Relaxed structures from a DFT study of atomic C adsorbed on Ru(0001) precovered with 11.8 O per nm²

They can include metastable forms and reference structures, such as a clean host or a free molecule. Learned potentials proposed many of the starting structures, and made any amorphous part.

A slab (CO12Ru64), relaxed in rev-vdW-DF2 with the first 32 atoms held:
77
Lattice="10.8425 0 0 -5.4212 9.3898 0 0 0 20" pbc="T T F"
Ru 0 1.565 6
Ru 2.711 1.565 6
Ru 5.421 1.565 6
Ru 8.132 1.565 6
Ru -1.355 3.912 6
Ru 1.355 3.912 6
Ru 4.066 3.912 6
Ru 6.777 3.912 6
Ru -2.711 6.26 6
Ru 0 6.26 6
Ru 2.711 6.26 6
Ru 5.421 6.26 6
Ru -4.066 8.607 6
Ru -1.355 8.607 6
Ru 1.355 8.607 6
Ru 4.066 8.607 6
Ru 1.355 0.783 8.138
Ru 4.066 0.783 8.138
Ru 6.777 0.783 8.138
Ru 9.487 0.783 8.138
Ru 0 3.13 8.138
Ru 2.711 3.13 8.138
Ru 5.421 3.13 8.138
Ru 8.132 3.13 8.138
Ru -1.355 5.477 8.138
Ru 1.355 5.477 8.138
Ru 4.066 5.477 8.138
Ru 6.777 5.477 8.138
Ru -2.711 7.825 8.138
Ru 0 7.825 8.138
Ru 2.711 7.825 8.138
Ru 5.421 7.825 8.138
Ru -0.007 1.562 10.26
Ru 2.723 1.589 10.255
Ru 5.408 1.574 10.277
Ru 8.139 1.57 10.259
Ru -1.361 3.906 10.278
Ru 1.375 3.931 10.267
Ru 4.056 3.914 10.285
Ru 6.76 3.927 10.261
Ru -2.74 6.245 10.253
Ru 2.703 6.23 10.255
Ru 5.421 6.234 10.263
Ru 0.024 6.25 10.257
Ru -4.082 8.613 10.272
Ru -1.351 8.627 10.25
Ru 1.354 8.609 10.285
Ru 4.061 8.618 10.259
Ru 1.28 0.718 12.407
Ru -0.088 3.095 12.413
Ru 8.219 3.104 12.428
Ru -1.348 5.469 12.413
Ru -2.721 7.808 12.397
Ru -0.009 7.822 12.423
Ru 2.7 7.857 12.414
Ru 5.438 7.918 12.411
Ru 4.043 0.745 12.471
Ru 6.893 0.71 12.465
Ru 2.687 3.108 12.489
Ru 5.444 3.122 12.496
Ru 1.35 5.501 12.479
Ru 4.059 5.52 12.485
Ru 6.799 5.497 12.462
Ru 9.54 0.806 12.65
C 5.536 1.464 13.493
O 1.252 3.868 13.644
O 5.438 6.366 13.643
O 2.604 1.495 13.651
O 4.049 3.926 13.701
O 6.888 3.895 13.66
O -2.685 6.262 13.661
O -0.015 6.264 13.667
O 2.7 6.342 13.694
O -1.381 8.553 13.666
O -1.354 2.452 13.84
O -5.324 9.33 13.832
O 2.717 9.295 13.803

A slab (CO12Ru64), relaxed in rev-vdW-DF2 with the first 32 atoms held:
77
Lattice="10.8425 0 0 -5.4212 9.3898 0 0 0 20" pbc="T T F"
Ru 0 1.565 6
Ru 2.711 1.565 6
Ru 5.421 1.565 6
Ru 8.132 1.565 6
Ru -1.355 3.912 6
Ru 1.355 3.912 6
Ru 4.066 3.912 6
Ru 6.777 3.912 6
Ru -2.711 6.26 6
Ru 0 6.26 6
Ru 2.711 6.26 6
Ru 5.421 6.26 6
Ru -4.066 8.607 6
Ru -1.355 8.607 6
Ru 1.355 8.607 6
Ru 4.066 8.607 6
Ru 1.355 0.783 8.138
Ru 4.066 0.783 8.138
Ru 6.777 0.783 8.138
Ru 9.487 0.783 8.138
Ru 0 3.13 8.138
Ru 2.711 3.13 8.138
Ru 5.421 3.13 8.138
Ru 8.132 3.13 8.138
Ru -1.355 5.477 8.138
Ru 1.355 5.477 8.138
Ru 4.066 5.477 8.138
Ru 6.777 5.477 8.138
Ru -2.711 7.825 8.138
Ru 0 7.825 8.138
Ru 2.711 7.825 8.138
Ru 5.421 7.825 8.138
Ru -0.025 1.579 10.236
Ru 5.439 1.583 10.235
Ru 1.335 3.902 10.244
Ru 4.079 3.906 10.244
Ru -2.717 6.236 10.235
Ru -0.018 6.257 10.243
Ru 5.433 6.252 10.244
Ru 1.349 8.624 10.243
Ru 4.065 8.63 10.244
Ru 2.707 1.566 10.28
Ru 8.132 1.556 10.284
Ru -1.347 3.917 10.284
Ru 6.758 3.923 10.284
Ru 2.708 6.262 10.319
Ru -4.068 8.61 10.28
Ru -1.361 8.61 10.276
Ru 2.709 3.171 12.395
Ru 1.378 5.493 12.409
Ru 4.042 5.491 12.409
Ru 0.031 7.807 12.394
Ru 2.708 7.797 12.409
Ru 5.385 7.805 12.395
Ru 1.367 0.776 12.468
Ru 4.049 0.773 12.455
Ru 6.747 0.762 12.494
Ru 9.511 0.765 12.496
Ru 0.027 3.118 12.496
Ru 5.387 3.116 12.496
Ru 8.127 3.133 12.489
Ru -1.352 5.514 12.494
Ru 6.771 5.514 12.496
Ru -2.711 7.845 12.455
C 2.707 0.002 13.584
O 0.053 1.534 13.722
O 5.36 1.529 13.718
O 8.127 1.553 13.683
O -1.347 3.922 13.683
O 1.415 3.939 13.671
O 4.003 3.937 13.675
O 6.761 3.921 13.686
O -2.71 6.331 13.718
O 0.051 6.302 13.671
O 5.369 6.303 13.675
O 1.344 8.542 13.671
O 4.073 8.543 13.671

A slab (CO12Ru64), relaxed in rev-vdW-DF2 with the first 32 atoms held:
77
Lattice="10.8425 0 0 -5.4212 9.3898 0 0 0 20" pbc="T T F"
Ru 0 1.565 6
Ru 2.711 1.565 6
Ru 5.421 1.565 6
Ru 8.132 1.565 6
Ru -1.355 3.912 6
Ru 1.355 3.912 6
Ru 4.066 3.912 6
Ru 6.777 3.912 6
Ru -2.711 6.26 6
Ru 0 6.26 6
Ru 2.711 6.26 6
Ru 5.421 6.26 6
Ru -4.066 8.607 6
Ru -1.355 8.607 6
Ru 1.355 8.607 6
Ru 4.066 8.607 6
Ru 1.355 0.783 8.138
Ru 4.066 0.783 8.138
Ru 6.777 0.783 8.138
Ru 9.487 0.783 8.138
Ru 0 3.13 8.138
Ru 2.711 3.13 8.138
Ru 5.421 3.13 8.138
Ru 8.132 3.13 8.138
Ru -1.355 5.477 8.138
Ru 1.355 5.477 8.138
Ru 4.066 5.477 8.138
Ru 6.777 5.477 8.138
Ru -2.711 7.825 8.138
Ru 0 7.825 8.138
Ru 2.711 7.825 8.138
Ru 5.421 7.825 8.138
Ru 2.7 1.572 10.245
Ru -1.364 3.934 10.246
Ru 4.054 3.918 10.246
Ru -2.695 6.251 10.244
Ru -0.024 6.257 10.246
Ru 0.007 1.557 10.267
Ru 5.436 1.557 10.271
Ru 8.13 1.574 10.263
Ru 1.349 3.915 10.308
Ru 6.779 3.913 10.303
Ru 2.722 6.258 10.266
Ru 5.407 6.261 10.27
Ru -4.074 8.619 10.27
Ru -1.355 8.604 10.302
Ru 1.347 8.604 10.262
Ru 4.064 8.608 10.271
Ru 0.018 3.144 12.416
Ru 2.688 3.143 12.428
Ru 8.107 3.135 12.421
Ru 1.353 5.455 12.415
Ru 6.79 5.455 12.416
Ru -2.684 7.824 12.416
Ru -0.016 7.845 12.421
Ru 1.368 0.806 12.462
Ru 4.06 0.756 12.455
Ru 6.771 0.785 12.455
Ru 9.5 0.772 12.504
Ru 5.441 3.148 12.456
Ru -1.366 5.483 12.454
Ru 4.051 5.454 12.462
Ru 2.727 7.819 12.505
Ru 5.42 7.826 12.497
C 5.396 1.579 13.57
O -1.357 3.908 13.647
O 0.003 6.263 13.644
O 0.045 1.64 13.688
O 2.704 1.595 13.675
O 8.116 1.623 13.686
O 4.036 3.903 13.676
O 2.668 6.183 13.688
O 5.452 6.189 13.663
O -2.714 6.262 13.671
O -3.989 8.616 13.662
O 1.297 8.593 13.687
O 4.073 8.604 13.737

A slab (CO12Ru64), relaxed in rev-vdW-DF2 with the first 32 atoms held:
77
Lattice="10.8425 0 0 -5.4212 9.3898 0 0 0 20" pbc="T T F"
Ru 0 1.565 6
Ru 2.711 1.565 6
Ru 5.421 1.565 6
Ru 8.132 1.565 6
Ru -1.355 3.912 6
Ru 1.355 3.912 6
Ru 4.066 3.912 6
Ru 6.777 3.912 6
Ru -2.711 6.26 6
Ru 0 6.26 6
Ru 2.711 6.26 6
Ru 5.421 6.26 6
Ru -4.066 8.607 6
Ru -1.355 8.607 6
Ru 1.355 8.607 6
Ru 4.066 8.607 6
Ru 1.355 0.783 8.138
Ru 4.066 0.783 8.138
Ru 6.777 0.783 8.138
Ru 9.487 0.783 8.138
Ru 0 3.13 8.138
Ru 2.711 3.13 8.138
Ru 5.421 3.13 8.138
Ru 8.132 3.13 8.138
Ru -1.355 5.477 8.138
Ru 1.355 5.477 8.138
Ru 4.066 5.477 8.138
Ru 6.777 5.477 8.138
Ru -2.711 7.825 8.138
Ru 0 7.825 8.138
Ru 2.711 7.825 8.138
Ru 5.421 7.825 8.138
Ru 0.029 6.249 10.249
Ru 2.692 6.236 10.247
Ru -4.084 8.618 10.248
Ru 4.06 8.609 10.249
Ru -0.001 1.566 10.252
Ru 2.707 1.577 10.261
Ru 5.408 1.581 10.277
Ru 8.141 1.568 10.265
Ru -1.355 3.915 10.276
Ru 1.363 3.937 10.256
Ru 4.06 3.911 10.281
Ru 6.751 3.922 10.258
Ru 5.424 6.249 10.269
Ru -2.737 6.255 10.273
Ru -1.358 8.622 10.269
Ru 1.351 8.601 10.283
Ru 1.304 0.753 12.409
Ru -0.096 3.064 12.395
Ru 8.211 3.125 12.441
Ru -1.354 5.475 12.407
Ru -0.014 7.832 12.418
Ru 2.734 7.894 12.4
Ru 5.421 7.871 12.399
Ru 6.863 0.712 12.469
Ru 4.07 0.77 12.487
Ru 9.448 0.835 12.504
Ru 2.675 3.117 12.473
Ru 5.443 3.116 12.506
Ru 1.338 5.505 12.474
Ru 4.047 5.525 12.467
Ru 6.799 5.463 12.477
Ru -2.733 7.822 12.509
C 5.54 1.479 13.552
O 1.235 3.872 13.632
O 5.404 6.328 13.649
O 2.612 1.544 13.662
O 4.034 3.936 13.683
O 6.88 3.878 13.687
O -2.672 6.2 13.689
O -0.023 6.274 13.656
O 2.69 6.363 13.673
O -1.314 8.581 13.7
O -4.173 8.658 13.705
O -1.335 2.372 13.811
O 2.778 9.326 13.788

A slab (O12Ru64), relaxed in rev-vdW-DF2 with the first 32 atoms held:
76
Lattice="10.8425 0 0 -5.4212 9.3898 0 0 0 20" pbc="T T F"
Ru 0 1.565 6
Ru 2.711 1.565 6
Ru 5.421 1.565 6
Ru 8.132 1.565 6
Ru -1.355 3.912 6
Ru 1.355 3.912 6
Ru 4.066 3.912 6
Ru 6.777 3.912 6
Ru -2.711 6.26 6
Ru 0 6.26 6
Ru 2.711 6.26 6
Ru 5.421 6.26 6
Ru -4.066 8.607 6
Ru -1.355 8.607 6
Ru 1.355 8.607 6
Ru 4.066 8.607 6
Ru 1.355 0.783 8.138
Ru 4.066 0.783 8.138
Ru 6.777 0.783 8.138
Ru 9.487 0.783 8.138
Ru 0 3.13 8.138
Ru 2.711 3.13 8.138
Ru 5.421 3.13 8.138
Ru 8.132 3.13 8.138
Ru -1.355 5.477 8.138
Ru 1.355 5.477 8.138
Ru 4.066 5.477 8.138
Ru 6.777 5.477 8.138
Ru -2.711 7.825 8.138
Ru 0 7.825 8.138
Ru 2.711 7.825 8.138
Ru 5.421 7.825 8.138
Ru -1.358 8.629 10.242
Ru -0.005 1.563 10.259
Ru 2.728 1.577 10.251
Ru 5.405 1.577 10.284
Ru 8.138 1.565 10.251
Ru -1.362 3.902 10.285
Ru 1.372 3.927 10.27
Ru 4.06 3.916 10.278
Ru 6.764 3.921 10.258
Ru 0.025 6.245 10.261
Ru 2.704 6.237 10.265
Ru 5.42 6.234 10.279
Ru -2.736 6.25 10.259
Ru -4.071 8.615 10.289
Ru 1.361 8.609 10.261
Ru 4.064 8.61 10.267
Ru 6.82 0.726 12.345
Ru 1.278 0.72 12.426
Ru 4.111 0.772 12.416
Ru -0.091 3.097 12.415
Ru 5.439 3.083 12.42
Ru 8.198 3.081 12.418
Ru -1.355 5.478 12.412
Ru -2.711 7.823 12.424
Ru 0.004 7.859 12.4
Ru 2.684 7.913 12.424
Ru 5.436 7.926 12.423
Ru 2.704 3.103 12.468
Ru 1.343 5.493 12.469
Ru 4.065 5.508 12.488
Ru 6.802 5.482 12.472
Ru 9.492 0.789 12.661
O 2.686 1.484 13.616
O 6.824 3.808 13.641
O 1.271 3.856 13.639
O -0.013 6.291 13.646
O 5.437 6.363 13.642
O 4.105 3.856 13.674
O -2.681 6.263 13.672
O 2.702 6.366 13.662
O -1.318 8.641 13.662
O -1.362 2.444 13.834
O -5.344 9.342 13.846
O 2.563 9.387 13.809
